Relaxed surfaces of As2Te3 (C2/m)

Miller indices refer to the conventional cell with roughly a = 14.8 Å, b = 4.0 Å, c = 10.0 Å, beta = 95.3°. A slab's termination, or an adsorbate's site, needn't be the most stable one. Unless it was free, the lattice is the bulk crystal's, which may come from another functional.

A (001) slab (8 As and 12 Te atoms), relaxed in r2SCAN+D4:
20
Lattice="4.0214 0 0 -2.0107 7.3492 0 0 0 33.0093" pbc="T T F"
As 0 6.087 7.324
Te 0 3.621 8.111
Te 2.011 7.105 8.82
As 2.011 4.389 10.078
Te 2.011 1.919 11.218
Te 0 5.424 11.807
As 0 2.927 12.937
Te 0 0.286 14.39
Te 2.011 3.827 14.87
As 2.011 1.38 15.875
As 0 5.151 17.134
Te 0 2.703 18.14
Te 2.011 6.245 18.62
As 2.011 3.603 20.072
Te 2.011 1.106 21.202
Te 0 4.611 21.791
As 0 2.141 22.931
Te 2.011 6.775 24.189
Te 2.011 2.909 24.898
As 2.011 0.443 25.686

A (512) slab (32 As and 48 Te atoms), relaxed in r2SCAN+D4:
80
Lattice="12.4532 0 0 6.0097 11.3733 0 0 0 31.9757" pbc="T T F"
Te 10.274 10.616 7.29
Te 9.727 6.315 7.796
As 6.522 0.509 8.057
Te 9.227 2.438 8.525
As 11.802 7.901 8.502
Te 14.166 10.002 8.911
Te 7.034 9.113 9.189
As 11.42 4.329 9.377
Te 13.445 6.105 9.569
As 9.243 10.591 9.703
As 10.722 0.698 9.817
Te 6.433 5.071 9.794
Te 12.854 2.183 10.229
As 8.543 6.811 10.212
Te 5.805 1.129 10.552
Te 10.769 8.683 10.816
As 8.038 3.179 11.001
Te 16.303 8.033 11.264
As 13.479 10.646 11.533
Te 10.097 4.931 11.637
As 6.109 9.477 11.713
Te 3.254 4.018 11.988
Te 9.533 0.882 12.213
As 5.458 5.662 12.421
Te 2.617 0.189 12.785
Te 7.606 7.684 12.914
Te 13.113 6.893 13.392
As 4.748 2.077 13.46
Te 6.986 3.798 13.672
As 15.381 8.344 13.786
Te 12.453 2.91 14.057
As 10.086 9.773 14.063
Te 12.314 11.202 14.371
As 14.671 4.648 14.498
Te 17.824 10.453 14.824
Te 4.388 6.525 15.015
As 1.463 0.98 15.363
Te 9.94 5.798 15.441
Te 3.709 2.717 15.848
As 12.177 7.269 15.929
As 6.819 8.618 16.047
Te 9.277 1.796 16.127
Te 9.056 10.089 16.535
As 11.523 3.533 16.613
Te 14.608 9.362 16.961
Te 13.625 5.434 17.151
As 16.777 11.239 17.478
Te 6.681 4.685 17.604
Te 12.986 1.603 17.919
As 8.91 6.114 17.913
As 16.068 7.543 18.189
Te 6 0.716 18.303
As 8.237 2.436 18.516
Te 5.882 8.994 18.584
Te 11.39 8.202 19.062
Te 10.369 4.324 19.191
As 13.537 10.225 19.555
Te 3.453 3.631 19.762
Te 9.732 0.495 19.988
As 12.887 6.409 20.262
Te 8.898 10.955 20.339
As 5.517 5.24 20.443
Te 15.146 7.854 20.712
As 4.948 1.335 20.975
Te 8.226 7.204 21.159
Te 7.181 3.385 21.424
Te 12.585 2.33 21.747
As 10.453 9.075 21.764
As 2.264 3.816 22.158
Te 12.563 10.815 22.181
As 9.753 5.295 22.273
Te 5.55 9.782 22.406
As 1.566 0.185 22.599
Te 11.962 6.774 22.787
Te 4.829 5.885 23.065
Te 3.759 2.075 23.451
As 7.193 7.986 23.474
As 6.464 4.005 23.919
Te 9.268 9.572 24.18
Te 8.722 5.271 24.685

A (113) slab (20 As and 30 Te atoms), relaxed in r2SCAN+D4:
50
Lattice="7.6193 0 0 2.3939 15.5112 0 0 0 26.418" pbc="T T F"
Te 0.844 1.193 7.315
As 9.415 14.504 7.278
Te 4.643 0.051 7.461
As 6.281 2.522 8.117
Te 3.467 3.809 8.322
Te 7.499 4.978 8.292
As 5.118 6.031 8.751
Te 6.257 8.914 8.95
Te 2.28 7.682 9.43
As 8.067 11.506 9.561
As 3.968 9.795 9.824
Te 9.672 13.714 9.838
Te 5.742 12.675 9.944
As 7.145 15.097 10.27
Te 6.272 1.979 10.723
Te 2.298 0.794 10.786
As 3.677 3.124 10.836
Te 5.209 5.736 11.369
As 2.761 6.767 11.832
As 7.017 8.506 11.781
Te 1.282 4.573 11.892
Te 8.6 10.709 12.04
Te 4.633 9.562 12.405
As 6.108 12.266 12.836
Te 7.617 14.54 13.077
Te 3.729 13.519 13.341
As 2.843 0.281 13.582
Te 4.319 2.985 14.013
Te 0.352 1.838 14.378
Te 7.67 7.974 14.526
As 1.935 4.041 14.637
As 6.191 5.78 14.586
Te 3.743 6.811 15.049
As 5.275 9.423 15.582
Te 6.654 11.753 15.632
Te 2.68 10.568 15.695
As 4.201 12.961 16.148
Te 5.604 15.384 16.474
As 4.984 2.753 16.594
Te 9.293 14.344 16.58
As 0.885 1.041 16.857
Te 6.672 4.865 16.988
Te 2.695 3.633 17.468
As 3.834 6.517 17.667
Te 1.453 7.57 18.126
Te 5.485 8.738 18.096
As 2.671 10.025 18.301
Te 4.309 12.496 18.957
Te 8.108 11.354 19.103
As 9.55 13.554 19.14

A (113) slab (28 As and 42 Te atoms), relaxed in r2SCAN+D4:
70
Lattice="7.6193 0 0 2.3939 15.5112 0 0 0 31.4222" pbc="T T F"
Te 0.812 1.166 7.345
As 9.42 14.463 7.333
Te 7.01 15.462 7.502
As 6.204 2.501 8.094
Te 7.385 4.945 8.173
Te 3.441 3.766 8.295
As 4.983 5.927 8.698
Te 6.27 8.931 8.984
Te 2.234 7.714 9.426
As 8.03 11.472 9.592
As 3.902 9.793 9.785
Te 9.646 13.697 9.907
Te 5.711 12.678 9.989
As 7.14 15.08 10.294
Te 6.235 1.997 10.72
Te 2.277 0.793 10.788
As 3.71 3.135 10.939
Te 5.158 5.713 11.347
Te 1.208 4.627 11.741
As 6.972 8.451 11.678
As 2.778 6.816 11.893
Te 8.541 10.663 12.06
Te 4.585 9.498 12.341
As 6.096 12.264 12.812
Te 7.578 14.537 13.127
Te 3.647 13.404 13.305
As 2.821 0.385 13.5
Te 4.167 2.825 13.86
Te 7.865 1.739 14.225
As 1.822 3.979 14.294
Te 7.582 7.815 14.579
As 6.093 5.615 14.657
Te 3.683 6.651 14.963
As 5.184 9.268 15.525
Te 6.56 11.639 15.594
Te 2.663 10.491 15.828
As 4.04 12.862 15.897
Te 5.54 15.48 16.459
As 0.737 1.004 16.766
Te 9.261 14.316 16.843
As 5.007 2.64 17.128
Te 6.583 4.88 17.197
Te 2.662 3.794 17.562
As 4.009 6.234 17.922
Te 5.576 8.726 18.117
Te 1.645 7.594 18.295
As 3.127 9.866 18.61
Te 4.638 12.633 19.081
Te 8.301 11.468 19.362
As 6.445 15.314 19.529
Te 5.621 1.992 19.681
As 2.251 13.68 19.744
Te 1.671 0.906 20.075
As 3.119 3.484 20.483
Te 4.553 5.827 20.635
Te 8.213 4.622 20.702
As 2.083 7.051 21.128
Te 3.512 9.453 21.434
Te 7.197 8.434 21.516
As 5.321 12.338 21.638
As 8.813 10.659 21.83
Te 6.989 14.417 21.996
Te 2.954 13.2 22.438
As 1.847 0.692 22.725
Te 3.388 2.853 23.128
Te 7.063 1.674 23.249
As 8.245 4.119 23.328
Te 2.213 6.668 23.921
Te 6.017 5.453 24.077
As 7.423 7.667 24.089

A (20-1) slab (12 As and 18 Te atoms), relaxed in r2SCAN+D4:
30
Lattice="4.0214 0 0 2.0107 11.9481 0 0 0 35.3764" pbc="T T F"
Te 2.014 1.679 7.19
As 2.014 11.824 7.199
Te 2.013 11.089 9.668
As 2.013 1.216 10.134
Te 4.024 3.219 10.224
Te 2.014 0.758 12.818
As 4.024 2.746 12.932
Te 2.013 4.854 13.21
Te 2.013 9.377 13.29
As 4.023 7.539 13.4
As 2.012 4.413 15.805
Te 4.022 2.57 15.933
Te 4.022 7.045 15.983
As 2.011 9.172 16.275
Te 4.021 11.154 16.39
Te 2.011 8.726 18.986
As 4.022 10.707 19.102
Te 4.021 0.886 19.394
Te 4.021 5.361 19.444
As 2.009 3.519 19.572
As 4.02 0.393 21.976
Te 4.019 10.502 22.086
Te 2.008 3.077 22.166
As 4.019 5.186 22.444
Te 2.008 7.174 22.559
Te 4.019 4.713 25.153
As 2.008 6.716 25.243
Te 4.019 8.79 25.709
Te 2.008 6.253 28.187
As 4.018 8.055 28.178

A (51-2) slab (20 As and 30 Te atoms), relaxed in r2SCAN+D4:
50
Lattice="12.1161 0 0 -5.6294 11.1082 0 0 0 29.1779" pbc="T T F"
Te 10.671 2.397 7.192
As 0.152 4.133 8.32
Te 3.703 9.902 8.425
As 10.835 0.798 9.365
Te -1.751 5.704 9.378
Te 2.694 6.239 9.656
Te 0.825 2.818 10.501
As -0.159 7.468 10.615
Te 8.933 2.049 10.742
As 4.161 8.535 10.66
Te -2.369 8.853 11.437
As -1.431 3.952 11.741
Te 2.121 9.64 11.94
Te 6.075 10.332 11.894
As 2.663 5.149 11.989
Te 8.279 5.232 12.846
Te 0.347 6.178 12.913
As -1.069 10.72 12.854
As 9.65 0.518 12.982
Te 4.442 6.75 13.354
Te 2.418 1.025 13.632
Te 7.07 1.699 14.108
Te -0.953 2.596 14.114
As -2.416 7.333 14.135
As 2.491 8.298 14.231
As 3.996 2.81 14.947
As 8.903 3.775 15.043
Te 7.44 8.512 15.064
Te -0.583 9.409 15.069
Te 4.068 10.083 15.546
Te 2.045 4.358 15.824
As -3.164 10.591 16.196
As 7.555 0.389 16.324
Te 6.139 4.93 16.265
Te -1.792 5.876 16.332
Te 4.366 1.468 17.238
As 3.823 5.959 17.189
Te 0.412 0.776 17.283
As 7.917 7.157 17.437
Te 8.856 2.255 17.741
Te -2.446 9.059 18.436
As 2.325 2.574 18.518
As 6.646 3.641 18.563
Te 5.662 8.29 18.677
Te 3.793 4.869 19.522
Te 8.237 5.404 19.8
As -4.348 10.311 19.812
Te 2.783 1.206 20.753
As 6.334 6.976 20.858
Te -4.185 8.712 21.985

A (11-2) slab (16 As and 24 Te atoms), relaxed in r2SCAN+D4:
40
Lattice="7.6193 0 0 -2.9123 12.5295 0 0 0 26.897" pbc="T T F"
Te -0.822 4.543 7.204
Te 1.171 1.155 7.889
As -0.382 7.032 7.961
Te 0.505 10.431 8.368
As 1.305 3.73 8.604
Te 1.995 6.724 9.045
As 3.448 0.679 9.18
Te 4.193 3.457 9.803
As 2.468 9.9 9.951
Te 5.758 7.076 10.192
Te 3.307 12.462 10.638
As -1.276 9.599 10.893
Te 0.233 3.601 11.063
As 0.758 6.274 11.549
Te 2.342 0.321 11.557
As 2.862 3.264 12.023
Te 1.07 9.261 12.154
Te 3.122 5.871 12.839
As 1.788 12.455 12.777
Te 4.79 9.284 13.14
Te 5.143 2.39 13.757
Te -0.809 5.803 14.058
As -2.387 11.748 14.12
Te 1.243 2.412 14.743
As -0.549 8.409 14.874
As 1.555 5.4 15.348
Te -0.028 11.353 15.34
Te 2.081 8.073 15.834
As 3.589 2.075 16.004
Te 3.714 11.741 16.259
Te 4.175 4.598 16.705
As -0.155 1.773 16.946
Te -1.88 8.216 17.094
As -1.135 10.994 17.717
Te 0.318 4.949 17.852
As 1.008 7.944 18.293
Te 1.808 1.243 18.529
As 2.695 4.642 18.936
Te 1.143 10.518 19.008
Te 3.136 7.13 19.693

A (111) slab (20 As and 30 Te atoms), relaxed in r2SCAN+D4:
50
Lattice="7.6193 0 0 0.2714 10.8111 0 0 0 31.8092" pbc="T T F"
Te 5.12 5.314 7.201
As 2.787 6.437 7.646
Te 1.083 4.461 8.334
Te 6.173 1.268 8.355
As 3.752 2.399 8.397
Te 2.215 0.306 9.057
Te 7.471 8.263 9.106
As 5.346 9.873 9.336
As 6.019 6.092 9.617
Te 3.579 7.243 10.025
Te 4.083 3.391 10.82
As 1.755 4.684 10.924
As 2.607 0.87 11.699
Te 0.15 2.657 11.743
Te 5.431 10.54 11.939
Te 1.501 9.522 12.665
Te 6.489 6.708 12.911
As 4.154 8.247 13.053
Te 2.679 5.827 13.749
As 5.089 4.75 13.982
As 0.752 3.16 14.314
Te 3.096 1.947 14.442
Te 6.808 1.141 15.223
As 2.011 10.402 15.218
Te 4.458 9.145 15.551
Te 0.52 8.07 16.258
Te 5.518 5.263 16.586
As 2.967 6.813 16.591
Te 1.611 4.457 17.367
As 3.955 3.243 17.495
As 7.237 1.653 17.827
Te 2.028 0.576 18.06
As 0.825 8.968 18.756
Te 6.109 10.507 18.898
Te 3.477 7.693 19.144
Te 7.166 6.675 19.87
Te 4.557 3.747 20.066
As 2.1 5.534 20.111
As 2.952 1.72 20.885
Te 0.624 3.012 20.99
Te 1.4 9.971 21.785
As 6.307 0.312 22.193
As 7.252 7.342 22.473
Te 5.127 8.952 22.704
Te 2.492 6.097 22.752
As 0.955 4.004 23.412
Te 3.624 1.943 23.476
Te 6.153 5.136 23.454
As 2.191 10.778 24.163
Te 7.206 1.09 24.608
